Relaxed crystal structures

MnFeS2 (Pccm), relaxed in PBEsol:
{"group": "Pccm", "cell": {"a": 4.98, "b": 5.274, "c": 4.95}, "sites": [["Mn", "2e", 0, 0, 0.25], ["Fe", "2f", 0.5, 0, 0.25], ["S", "4q", 0.2476, 0.2435, 0]]}

MnFeS2 (Pccm), relaxed in r2SCAN:
{"group": "Pccm", "cell": {"a": 5.694, "b": 5.073, "c": 5.689}, "sites": [["Mn", "2e", 0, 0, 0.25], ["Fe", "2f", 0.5, 0, 0.25], ["S", "4q", 0.26, 0.2408, 0]]}
